Relaxed structures: P-62m SrP(10-10) on C2/c BiVO4(11-1)

2 cells of SrP(10-10) on 3 of BiVO4(11-1), with [1-21-3] along [3-12]; the film is strained by +4.9% and −4.7% in the plane and +0.5% along its normal. The learned potential PET-MAD placed the film on the substrate, for up to three pairs of terminations. DFT then relaxed up to 6 Å on each side of the interface, with the rest of the substrate held and the rest of the film rigid, and the same atoms of each slab alone.

The interface (24 Bi, 96 O, 48 P, 48 Sr and 24 V atoms), relaxed in r2SCAN+rVV10:
240
Lattice="7.6757 6.3216 0 -7.6774 6.3216 0 0 0 60.48" pbc="T T F"
O -4.268 4.453 7.437
O 0.85 4.453 7.437
O -1.71 10.774 7.437
Bi -2.593 6.333 7.658
Bi 2.524 6.333 7.658
Bi 7.642 6.333 7.658
O -0.629 2.168 7.84
O -3.189 8.49 7.84
O 1.929 8.49 7.84
O -5.845 7.436 8.294
O -0.727 7.436 8.294
O 4.391 7.436 8.294
V -0.108 3.641 8.506
V -2.668 9.962 8.506
V 2.45 9.962 8.506
O -1.535 4.681 8.792
O 3.582 4.681 8.792
O 1.023 11.002 8.792
O -3.68 6.241 9.507
O 1.437 6.241 9.507
O 6.555 6.241 9.507
V -5.091 7.29 9.794
V 0.026 7.29 9.794
V 5.144 7.29 9.794
O 0.704 3.413 10.05
O -1.855 9.735 10.05
O 3.262 9.734 10.05
O -1.863 2.368 10.564
O -4.422 8.69 10.564
O 0.695 8.689 10.564
O -6.276 6.695 10.826
O -1.158 6.695 10.826
O 3.959 6.695 10.826
Bi -2.598 4.568 10.896
Bi 2.519 4.568 10.896
Bi -0.04 10.89 10.896
Bi -0.018 2.014 12.129
Bi -2.578 8.335 12.129
Bi 2.539 8.335 12.129
O -3.87 6.221 12.267
O 1.248 6.221 12.267
O 6.366 6.221 12.267
O -0.72 4.277 12.48
O 4.397 4.277 12.48
O 1.838 10.598 12.48
O -3.279 3.327 12.9
O 1.839 3.327 12.9
O -0.721 9.649 12.9
V -5.115 5.631 13.278
V 0.003 5.631 13.278
V 5.121 5.631 13.278
O -6.386 6.762 13.557
O -1.268 6.762 13.557
O 3.85 6.762 13.557
O -1.285 1.874 14.159
O -3.845 8.196 14.159
O 1.273 8.196 14.159
V -2.556 3.005 14.438
V 2.562 3.005 14.438
V 0.002 9.327 14.438
O -4.392 5.309 14.816
O 0.726 5.309 14.816
O 5.844 5.309 14.816
O -1.833 4.359 15.236
O 3.285 4.359 15.236
O 0.725 10.681 15.236
O 1.291 2.45 15.463
O -1.269 8.772 15.463
O 3.849 8.772 15.463
Bi 0.003 0.347 15.613
Bi -2.557 6.668 15.613
Bi 2.561 6.668 15.613
Bi 0.002 4.034 16.777
Bi -2.558 10.355 16.777
Bi 2.56 10.355 16.777
O -1.286 1.93 16.928
O -3.845 8.252 16.928
O 1.272 8.252 16.928
O -5.84 6.343 17.154
O -0.722 6.343 17.154
O 4.396 6.343 17.154
O -3.281 5.393 17.574
O 1.837 5.393 17.574
O -0.723 11.714 17.574
V -5.116 7.697 17.952
V 0.001 7.697 17.952
V 5.119 7.697 17.952
O 1.29 2.506 18.232
O -1.27 8.828 18.232
O 3.848 8.828 18.232
O -1.287 3.94 18.833
O 3.831 3.94 18.833
O 1.271 10.261 18.833
V -2.558 5.071 19.113
V 2.56 5.071 19.113
V 0 11.393 19.113
O -4.393 7.375 19.491
O 0.724 7.375 19.491
O 5.842 7.375 19.491
O -6.995 6.42 19.914
O -1.867 6.422 19.926
O 3.225 6.416 19.94
O 1.321 4.447 20.13
O -3.803 4.457 20.113
O -1.272 10.82 20.129
Bi 0.022 2.448 20.211
Bi -2.515 8.747 20.298
Bi 2.591 8.776 20.277
Bi 0.066 6.226 21.401
Bi 5.191 6.046 21.545
Bi -5.125 6.108 21.518
O -1.263 3.936 21.596
O 3.853 3.959 21.599
O 1.273 10.301 21.705
O 1.81 2.067 21.802
O 4.352 8.363 21.795
O -0.761 8.373 21.92
O -3.354 7.378 22.39
V -2.581 3.407 22.529
O 1.742 7.387 22.533
O -0.831 1.008 22.555
V 2.551 3.412 22.567
O -3.793 4.58 22.761
V 0.019 9.761 22.767
O 1.18 4.517 22.869
O -1.249 10.902 22.916
O -1.008 6.033 23.413
O 3.817 5.885 23.593
O -6.124 6.228 23.595
V -2.389 7.085 23.794
V 0.112 0.741 23.975
V 2.498 6.97 24.026
O 3.171 3.105 24.1
O -1.982 3.252 24.164
O 0.707 9.639 24.308
Bi -0.09 4.415 24.547
O 0.464 2.247 24.705
O 3.274 8.281 24.731
O -1.84 8.435 24.668
Bi -4.813 4.395 24.982
Bi 4.789 4.367 25.033
O -3.086 6.171 25.028
O 1.433 6.198 25.167
O 6.938 6.262 25.261
Sr 5.472 8.126 26.159
Sr -2.154 7.585 26.954
Sr 0.223 11.349 27.207
P 4.023 5.815 27.343
P 3.715 3.567 27.422
P -4.38 3.682 27.446
Sr 1.208 5.052 27.46
P -4.717 5.859 27.628
P -0.409 2.82 29.235
P -0.319 6.796 29.428
P -0.339 9.04 29.461
Sr -2.649 4.784 29.567
Sr -5.289 7.982 29.601
Sr 2.524 7.986 29.582
P -0.38 0.606 29.661
Sr 5.181 4.768 29.742
Sr 0.755 4.795 31.605
Sr 0.796 11.159 31.576
P -4.188 3.631 31.881
P 3.488 3.631 31.881
P -4.143 5.983 31.878
P 3.533 5.983 31.878
Sr -1.721 1.651 32.093
Sr -1.721 7.973 32.093
Sr -5.559 7.973 33.992
Sr 2.117 7.973 33.992
P -0.35 3.632 34.206
P -0.306 5.984 34.207
P -0.351 9.953 34.206
P -0.306 12.306 34.207
Sr -3.068 4.815 34.445
Sr 4.609 4.815 34.445
Sr -1.353 1.651 36.549
Sr -1.354 7.972 36.549
Sr 1.147 4.808 36.55
P -4.232 6.843 36.55
P 3.445 6.843 36.55
P -4.158 9.112 36.55
P 3.518 9.112 36.55
Sr 1.146 11.13 36.55
Sr -3.067 4.816 38.657
Sr 4.609 4.816 38.657
P -0.35 3.631 38.894
P -0.305 5.983 38.891
P -0.351 9.952 38.894
P -0.306 12.304 38.891
Sr -5.56 7.973 39.106
Sr 2.117 7.973 39.106
Sr -1.72 1.652 41.005
Sr -1.721 7.973 41.005
P -4.189 3.632 41.22
P 3.488 3.632 41.22
P -4.144 5.984 41.22
P 3.533 5.984 41.22
Sr 0.77 4.815 41.458
Sr 0.77 11.137 41.458
P -0.393 0.521 43.563
P -0.319 2.791 43.563
Sr -2.692 4.808 43.563
Sr 4.985 4.808 43.563
P -0.394 6.843 43.563
Sr -5.192 7.972 43.562
Sr 2.484 7.972 43.562
P -0.32 9.112 43.563
Sr 0.771 4.816 45.67
Sr 0.77 11.137 45.67
P -4.188 3.631 45.907
P 3.488 3.631 45.907
P -4.143 5.983 45.904
P 3.533 5.983 45.904
Sr -1.721 1.651 46.12
Sr -1.721 7.973 46.12
Sr -5.559 7.973 48.018
Sr 2.117 7.973 48.018
P -0.35 3.632 48.233
P -0.306 5.984 48.233
P -0.351 9.953 48.233
P -0.306 12.306 48.233
Sr -3.068 4.815 48.471
Sr 4.609 4.815 48.471
Sr 1.176 4.802 50.525
Sr 1.175 11.124 50.525
Sr -1.343 1.645 50.607
Sr -1.344 7.967 50.607
P -4.191 9.104 50.648
P 3.486 9.104 50.648
P -4.19 6.832 50.65
P 3.487 6.832 50.65
Sr -2.928 4.809 52.639
Sr 4.748 4.809 52.639
P -0.294 3.678 52.849
P -0.284 5.932 52.849
P -0.295 9.999 52.849
P -0.285 12.254 52.849
Sr 1.78 1.646 52.997
Sr 1.78 7.968 52.997

The strained slab of P-62m SrP(10-10) alone (48 P and 48 Sr atoms), relaxed in r2SCAN+rVV10:
96
Lattice="7.6757 6.3216 0 -7.6774 6.3216 0 0 0 40.32" pbc="T T F"
Sr -1.971 1.66 7.237
Sr -1.972 7.982 7.237
P -4.049 3.681 7.346
P 3.627 3.681 7.346
P -4.045 5.956 7.344
P 3.631 5.956 7.344
Sr 1.014 4.824 7.628
Sr 1.013 11.145 7.628
P -0.277 0.535 9.572
P -0.28 2.792 9.573
P -0.278 6.856 9.572
Sr -5.102 7.984 9.589
Sr 2.574 7.984 9.589
P -0.281 9.113 9.573
Sr -2.597 4.819 9.675
Sr 5.079 4.819 9.675
Sr 0.849 4.832 11.745
Sr 0.848 11.153 11.745
P -4.121 3.648 11.983
P 3.555 3.648 11.983
P -4.076 6 11.98
P 3.6 6 11.98
Sr -1.653 1.668 12.196
Sr -1.654 7.99 12.196
Sr -5.492 7.99 14.094
Sr 2.184 7.99 14.094
P -0.283 3.649 14.309
P -0.238 6.001 14.309
P -0.284 9.971 14.309
P -0.239 12.323 14.309
Sr -3.001 4.832 14.548
Sr 4.676 4.832 14.548
Sr -1.286 1.668 16.652
Sr 1.214 4.825 16.653
P -4.165 6.86 16.653
P 3.512 6.86 16.653
Sr -1.287 7.989 16.652
P -4.091 9.13 16.653
P 3.585 9.13 16.653
Sr 1.213 11.147 16.653
Sr -3 4.833 18.759
Sr 4.676 4.833 18.759
P -0.283 3.648 18.997
P -0.238 6 18.994
P -0.284 9.97 18.997
P -0.239 12.321 18.994
Sr -5.493 7.99 19.209
Sr 2.184 7.99 19.209
Sr -1.653 1.669 21.107
Sr -1.654 7.99 21.107
P -4.121 3.649 21.322
P 3.555 3.649 21.322
P -4.077 6.001 21.323
P 3.6 6.001 21.323
Sr 0.837 4.832 21.561
Sr 0.837 11.154 21.561
P -0.326 0.538 23.666
P -0.252 2.808 23.666
Sr -2.625 4.825 23.666
Sr 5.052 4.825 23.666
P -0.326 6.86 23.666
Sr -5.125 7.989 23.665
Sr 2.551 7.989 23.665
P -0.253 9.13 23.666
Sr 0.838 4.833 25.773
Sr 0.837 11.155 25.773
P -4.121 3.648 26.01
P 3.555 3.648 26.01
P -4.076 6 26.007
P 3.6 6 26.007
Sr -1.653 1.668 26.222
Sr -1.654 7.99 26.222
Sr -5.492 7.99 28.121
Sr 2.184 7.99 28.121
P -0.283 3.649 28.336
P -0.238 6.001 28.336
P -0.284 9.971 28.336
P -0.239 12.323 28.336
Sr -3.001 4.832 28.574
Sr 4.676 4.832 28.574
Sr 1.243 4.819 30.627
Sr 1.242 11.141 30.627
Sr -1.276 1.662 30.71
Sr -1.277 7.984 30.71
P -4.123 6.849 30.753
P 3.554 6.849 30.753
P -4.124 9.121 30.751
P 3.553 9.121 30.751
Sr -2.861 4.827 32.742
Sr 4.815 4.827 32.742
P -0.227 3.695 32.952
P -0.217 5.949 32.952
P -0.228 10.016 32.952
P -0.218 12.271 32.952
Sr 1.847 1.663 33.099
Sr 1.847 7.985 33.099
